Relaxed structures from a DFT study of interstitial C in a stack of amorphous Al2O3 between Mo(110) electrodes

They can include metastable forms and reference structures, such as a clean host or a free molecule. Learned potentials proposed many of the starting structures, and made any amorphous part.

A periodic cell (Al66CMo80O99), relaxed in r2SCAN:
246
Lattice="10.3305 0 0 -0.961 10.8722 0 0.2817 -0.5914 27.2371" pbc="T T T"
Mo 1.266 0.787 0.021
Mo 8.738 4.235 0.019
Mo 3.2 8.257 -0.001
Mo 5.465 10.594 0.04
Mo 8.932 1.472 0.059
Mo 3.647 2.873 0.063
Mo 6.102 5.008 0.087
Mo 0.82 6.2 0.053
Mo 8.555 6.904 0.057
Mo 7.029 8.692 2.125
Mo 4.374 9.383 2.142
Mo 1.762 10.02 2.144
Mo 7.772 0.551 2.187
Mo 5.103 1.235 2.167
Mo 2.48 1.871 2.158
Mo -0.138 2.565 2.187
Mo 7.522 3.228 2.209
Mo 4.878 3.94 2.165
Mo 2.257 4.585 2.174
Mo -0.354 5.226 2.193
Mo 7.299 5.98 2.208
Mo 4.631 6.645 2.195
Mo 2 7.275 2.175
Mo -0.634 7.967 2.193
Mo -0.866 10.702 2.187
Mo 3.918 0.192 4.392
Mo 1.284 0.85 4.402
Mo 8.969 1.531 4.433
Mo 6.316 2.244 4.4
Mo 3.675 2.905 4.415
Mo 1.043 3.559 4.397
Mo 8.737 4.248 4.426
Mo 6.093 4.942 4.428
Mo 3.447 5.604 4.414
Mo 0.801 6.279 4.409
Mo 8.483 6.978 4.378
Mo 5.828 7.669 4.404
Mo 3.2 8.336 4.392
Mo 0.574 9.002 4.39
Mo 8.243 9.695 4.418
Mo 5.6 10.378 4.383
Mo 7.755 0.564 6.626
Mo 5.148 1.185 6.617
Mo -0.391 5.278 6.623
Mo 7.277 5.934 6.631
Mo 4.661 6.663 6.624
Mo 1.999 7.323 6.625
Mo -0.627 7.965 6.627
Mo 7.032 8.682 6.618
Mo 4.388 9.366 6.621
Mo 1.765 10.041 6.596
Mo -0.852 10.716 6.62
Mo 2.484 1.905 6.663
Mo -0.15 2.572 6.66
Mo 7.551 3.262 6.675
Mo 4.903 3.912 6.705
Mo 2.239 4.643 6.652
Mo 3.332 5.561 8.748
Mo 5.817 7.609 8.727
Mo 3.177 8.291 8.742
Mo 0.55 8.986 8.734
Mo 3.888 0.16 8.779
Mo 9.139 1.541 8.799
Mo 3.737 2.828 8.811
Mo 8.474 6.998 8.776
Mo 8.167 9.785 8.781
Mo 1.348 0.812 8.864
Mo 0.971 3.696 8.876
Mo 8.761 4.309 8.893
Mo 6.02 4.98 8.896
Mo 5.624 10.43 8.887
Mo 6.291 2.177 8.951
Mo 0.766 6.337 9.195
O 7.178 3.715 10.117
C 9.271 8.438 10.07
O 2.709 4.041 10.225
O 9.787 3.09 10.275
O 4.232 7.831 10.724
O 4.019 -0.179 10.972
Al 7.907 0.326 10.97
O 1.132 6.573 11.049
Al -0.66 10.223 11.007
O 1.155 0.909 11.082
Al 5.003 1.433 11.148
O 5.397 5.081 11.197
Al 4.419 9.552 11.211
Al 8.204 8.14 11.641
Al 5.151 6.697 11.658
Al 6.835 4.259 11.771
O 3.46 1.962 11.905
Al 2.576 3.445 11.881
Al 2.578 0.294 11.975
O 8.354 1.721 12.015
O 0.709 9.53 12.011
O 6.795 7.252 12.126
Al 9.574 3.126 12.176
O 8.516 4.689 12.191
Al 0.703 7.783 12.234
O 8.182 9.965 12.235
O 0.947 3.565 12.57
O 5.887 1.03 12.74
O 9.359 7.391 12.826
O 3.976 9.456 12.972
O 6.286 3.452 13.267
O 3.241 4.111 13.409
O 4.729 6.891 13.384
Al 7.429 1.972 13.544
Al 8.908 5.785 13.52
O 2.951 0.217 13.749
O 1.77 7.583 13.687
Al 4.771 0.269 13.894
Al 6.433 7.268 13.915
Al 3.496 8.065 13.9
O 8.951 2.934 14.038
Al 7.916 10.135 14.029
Al 4.766 3.649 14.224
Al 1.561 4.238 14.208
O 0.088 5.461 14.348
O 6.896 8.807 14.407
O 7.797 0.571 14.642
O 7.494 6.009 14.593
O 9.473 10.488 14.906
Al 1.889 -0.153 15.102
O 4.587 2.085 15.065
Al 1.112 6.698 15.107
O 0.985 3.045 15.308
O 5.14 5.01 15.339
O 2.349 5.492 15.406
O 4.389 10.399 15.356
O 3.803 7.825 15.627
Al 9.527 3.232 15.722
O 1.705 9.356 15.918
Al 3.884 6.072 16.019
Al 6.95 -0.179 16.106
Al 6.765 5.228 16.207
O 2.08 1.114 16.3
O 7.883 3.786 16.336
Al 9.868 -0.072 16.616
Al 3.758 1.591 16.56
O 0.441 7.064 16.699
Al 3.523 9.426 16.651
O 7.48 9.819 16.719
O 9.734 1.697 16.893
Al 1.389 2.685 17.098
O 6.653 6.753 17.199
O 6.818 1.176 17.27
O 0.217 4.13 17.264
Al 0.867 8.655 17.403
O 5.211 9.481 17.549
O 4.272 0.261 17.557
O -0.264 10.002 17.599
O 3.189 2.899 17.656
Al 6.941 2.884 17.725
O 5.922 4.302 17.698
O 4.005 6.177 17.717
Al 6.715 8.456 17.667
Al 0.414 5.705 17.937
O 2.623 8.651 18.108
Al 5.746 0.279 18.624
Al 9.54 1.91 18.682
Al 5.37 5.604 18.783
O 0.881 2.317 19.046
O 8.281 3.122 18.956
O 1.744 6.178 19.016
Al 3.264 7.168 18.991
O 9.397 0.258 19.203
O 5.619 2.156 19.216
Al 4.043 3 19.221
O 9.539 5.936 19.181
O 0.372 8.424 19.204
O 7.372 8.543 19.321
Al -0.528 9.945 19.455
Al 2.224 9.644 19.65
Al 8.397 4.752 19.691
O 4.961 7.197 19.717
O 4.01 4.645 19.829
O 3.782 10.29 19.941
O 1.913 -0.064 20.042
O 6.955 0.273 20.037
O 6.736 5.308 20.028
Al 0.823 7.034 20.327
Al 7.424 10.122 20.38
Al 1.627 1.625 20.494
O 3.296 2.151 20.639
Al 6.459 7.608 20.63
O 2.37 8.16 20.605
Al 6.554 1.861 20.883
O 9.063 9.827 21.16
O 9.102 4.57 21.353
Al 3.251 5.046 21.392
Al 4.76 10.079 21.393
O 8.144 1.985 21.527
O 6.301 9.168 21.468
O 5.688 3.305 21.59
O -0.341 7.453 21.639
O 1.931 6.137 21.685
O 0.61 2.052 21.946
Al 6.19 4.998 21.9
O 7.291 6.615 21.965
O 5.435 0.864 22.139
Al 9.368 2.974 22.115
O 4.628 5.878 22.127
Al 4.233 2.445 22.22
Al 8.995 6.146 22.159
Al 2.657 7.724 22.37
O 3.916 8.976 22.505
O 2.968 3.748 22.552
Al -0.436 9.069 22.591
O 1.4 -0.272 23.429
O 1.238 8.316 23.493
Al 0.711 1.332 23.649
O 8.413 8.895 23.651
O 9.29 3.51 23.792
O 6.169 4.731 23.751
Al 4.797 5.992 23.945
O 8.933 6.161 23.905
O 4.409 2.192 23.992
O 5.866 7.424 24.022
O 5.776 10.251 23.972
Al 5.516 0.731 24.059
O 9.324 0.97 24.056
O 3.34 7.151 24.075
Al 2.389 3.957 24.242
Al 7.612 7.344 24.156
Al 4.635 8.798 24.195
Al 7.507 10.307 24.239
O 1.18 5.315 24.437
O 6.744 1.98 24.708
O 1.503 2.506 24.701
Al 1.533 9.831 24.707
O 3.333 10.275 24.692
Al 5.489 3.433 24.847
O 3.91 4.676 24.9
Al 9.763 4.891 24.907
Al 1.686 7.035 24.883
Al 8.488 2.379 24.963
O 7.76 7.481 25.951
O 4.952 8.499 26.02
O 7.513 10.203 26
Mo 4.156 -0.306 27.075
Mo 1.281 2.859 27.064
Mo 3.757 5.037 27.11
Mo 0.881 8.439 27.138
Mo 6.56 1.756 27.151
Mo 6.099 7.085 27.2
Mo 8.599 8.998 27.228

A periodic cell (Al66Mo80O99), relaxed in r2SCAN:
245
Lattice="10.3305 0 0 -0.961 10.8722 0 0.2817 -0.5914 27.2371" pbc="T T T"
Mo 1.242 0.741 0.023
Mo 8.724 4.2 0.027
Mo 0.808 6.16 0.048
Mo 3.18 8.218 0.004
Mo 5.449 10.562 0.041
Mo 8.922 1.428 0.06
Mo 3.624 2.826 0.066
Mo 6.082 4.97 0.092
Mo 8.529 6.862 0.057
Mo 7 8.646 2.123
Mo 1.745 9.973 2.146
Mo 7.751 0.498 2.186
Mo 5.08 1.182 2.177
Mo 2.46 1.822 2.155
Mo -0.161 2.51 2.193
Mo 7.497 3.177 2.202
Mo 4.859 3.891 2.165
Mo 2.236 4.534 2.175
Mo -0.376 5.177 2.185
Mo 7.277 5.941 2.204
Mo 4.605 6.599 2.197
Mo 1.973 7.233 2.174
Mo -0.656 7.926 2.196
Mo 4.353 9.331 2.15
Mo -0.886 10.648 2.194
Mo 3.889 0.133 4.396
Mo 1.266 0.779 4.416
Mo 8.94 1.475 4.426
Mo 6.294 2.171 4.4
Mo 3.649 2.838 4.413
Mo 1.021 3.489 4.386
Mo 8.703 4.201 4.415
Mo 6.056 4.88 4.418
Mo 3.417 5.547 4.407
Mo 0.781 6.227 4.394
Mo 8.45 6.932 4.367
Mo 5.801 7.617 4.403
Mo 3.169 8.288 4.41
Mo 0.546 8.944 4.415
Mo 8.209 9.643 4.418
Mo 5.574 10.321 4.388
Mo 7.74 0.487 6.65
Mo 5.118 1.114 6.625
Mo 10.158 2.5 6.64
Mo 7.527 3.201 6.649
Mo 2.225 4.562 6.622
Mo 9.92 5.199 6.563
Mo 7.226 5.894 6.599
Mo 4.628 6.617 6.614
Mo 1.965 7.248 6.648
Mo 9.678 7.939 6.612
Mo 6.994 8.647 6.618
Mo 4.356 9.299 6.633
Mo 9.426 10.652 6.631
Mo 2.454 1.821 6.667
Mo 4.872 3.845 6.68
Mo 1.728 9.952 6.66
Mo 3.334 5.444 8.741
Mo 8.484 6.891 8.655
Mo 5.739 7.56 8.749
Mo 3.844 0.069 8.796
Mo 9.093 1.407 8.782
Mo 3.694 2.762 8.797
Mo 0.961 3.655 8.829
Mo 8.751 4.249 8.802
Mo 3.13 8.112 8.841
Mo 0.441 8.977 8.818
Mo 1.302 0.705 8.916
Mo 6.229 2.07 8.934
Mo 5.964 4.917 8.865
Mo 0.669 6.283 8.926
Mo 8.176 9.629 8.866
Mo 5.61 10.375 8.931
O 7.177 3.654 9.968
O 9.778 3.055 10.204
O 2.688 4.006 10.236
O 1.312 7.695 10.424
O 4.377 7.664 10.724
O 2.915 10.573 11.01
O 1.083 0.961 11.076
Al 4.855 1.343 11.052
Al 4.36 9.437 11.1
Al 9.39 10.366 11.126
O 5.458 4.884 11.217
Al 8.487 6.584 11.165
Al 7.539 0.551 11.266
Al 5.363 6.539 11.638
Al 6.829 3.853 11.703
O 3.403 1.917 11.931
Al 2.594 3.44 11.896
Al 2.461 0.28 11.992
Al 9.619 3.277 11.973
O 8.457 4.791 12.016
O 7.014 7.067 12.044
O 8.077 2.241 12.056
Al 0.745 7.918 12.122
O 8.959 -0.194 12.25
O 0.368 9.636 12.205
O 5.922 0.867 12.52
O 0.939 3.686 12.543
O 9.642 6.944 12.512
O 4.037 9.33 12.889
O 6.272 3.456 13.391
O 3.252 4.131 13.413
O 4.948 6.867 13.357
O 1.866 7.545 13.534
Al 9.001 5.477 13.635
Al 4.854 0.069 13.718
O 3.029 0.152 13.725
Al 7.599 2.33 13.809
Al 6.694 7.326 13.777
Al 3.623 7.931 13.815
Al 7.935 10.324 13.967
O 9.009 3.438 14.082
Al 4.761 3.729 14.303
Al 1.618 4.304 14.258
O 7.022 8.913 14.254
O 0.193 5.499 14.487
O 7.625 6.041 14.606
O 7.859 0.805 14.686
O 10.457 -0.277 14.879
Al 1.924 -0.147 15.066
Al 1.221 6.807 15.092
O 4.601 2.231 15.175
O 1.037 3.082 15.33
O 4.457 10.447 15.286
O 5.194 5.088 15.374
O 2.45 5.574 15.404
O 3.829 7.868 15.576
Al 9.625 3.428 15.841
O 1.694 9.326 15.87
Al 6.967 -0.056 16.102
Al 3.968 6.147 16.06
Al 6.814 5.33 16.212
O 2.094 1.104 16.289
O 7.895 3.821 16.347
Al 9.907 -0.003 16.587
Al 3.76 1.625 16.559
Al 3.559 9.46 16.603
O 0.488 7.096 16.694
O 7.487 9.922 16.665
O 9.796 1.77 16.914
Al 1.392 2.658 17.127
O 6.734 6.885 17.09
O 6.829 1.246 17.296
O 0.245 4.181 17.28
Al 0.879 8.686 17.395
O 4.297 0.275 17.511
O 5.23 9.539 17.526
Al 6.752 8.539 17.625
O -0.274 10.016 17.587
O 3.159 2.884 17.704
Al 6.928 2.952 17.747
O 5.976 4.411 17.726
O 4.046 6.244 17.758
Al 0.437 5.765 17.939
O 2.637 8.696 18.087
Al 5.747 0.306 18.615
Al 9.529 1.938 18.706
Al 5.318 5.581 18.884
O 8.288 3.165 18.955
O 1.765 6.213 19.018
Al 3.271 7.231 19.016
O 0.867 2.349 19.081
O 9.392 0.283 19.198
O 5.6 2.198 19.217
O 9.554 5.962 19.187
O 0.384 8.449 19.197
Al 4.002 2.98 19.263
O 7.365 8.594 19.308
Al -0.543 9.956 19.446
Al 2.214 9.669 19.642
Al 8.403 4.782 19.709
O 4.963 7.203 19.774
O 3.982 4.634 19.851
O 3.773 10.321 19.932
O 1.898 -0.045 20.028
O 6.945 0.31 20.029
O 6.731 5.295 20.07
Al 0.821 7.051 20.325
Al 7.416 10.165 20.381
Al 1.601 1.63 20.523
Al 6.47 7.653 20.638
O 2.378 8.182 20.594
O 3.276 2.137 20.675
Al 6.534 1.883 20.896
O 9.055 9.848 21.156
O 9.12 4.595 21.363
Al 3.23 5.052 21.421
Al 4.743 10.097 21.397
O 8.137 2.021 21.505
O 6.299 9.212 21.468
O 5.662 3.314 21.612
O -0.346 7.477 21.629
O 1.919 6.158 21.681
Al 6.183 5.007 21.924
O 0.589 2.055 21.965
O 7.293 6.645 21.969
O 5.426 0.874 22.15
Al 9.358 2.993 22.128
O 4.613 5.87 22.145
Al 4.214 2.449 22.249
Al 8.999 6.169 22.167
Al 2.645 7.739 22.375
O 3.911 8.981 22.499
O 2.941 3.749 22.568
Al -0.449 9.084 22.593
O 1.384 -0.271 23.431
O 1.226 8.322 23.49
O 8.399 8.892 23.646
Al 0.686 1.327 23.666
O 9.266 3.506 23.806
O 6.166 4.74 23.765
O 8.928 6.164 23.906
O 4.387 2.189 24.014
Al 4.783 5.996 23.96
O 5.851 7.43 24.015
O 5.756 10.248 23.983
Al 5.496 0.727 24.081
O 9.298 0.961 24.056
O 3.324 7.154 24.072
Al 7.597 7.339 24.154
Al 4.614 8.797 24.202
Al 7.487 10.297 24.245
Al 2.372 3.953 24.268
O 1.163 5.31 24.434
O 6.725 1.979 24.705
O 1.481 2.499 24.712
Al 1.512 9.827 24.721
O 3.314 10.261 24.689
Al 5.479 3.435 24.862
O 3.9 4.676 24.901
Al 9.746 4.889 24.916
Al 1.669 7.03 24.885
Al 8.467 2.367 24.976
O 7.739 7.447 25.95
O 4.925 8.472 26.022
O 7.502 10.165 26
Mo 4.137 -0.35 27.091
Mo 1.264 2.821 27.056
Mo 3.737 4.998 27.116
Mo 0.857 8.395 27.137
Mo 6.55 1.711 27.162
Mo 6.079 7.047 27.2
Mo 8.584 8.956 27.227
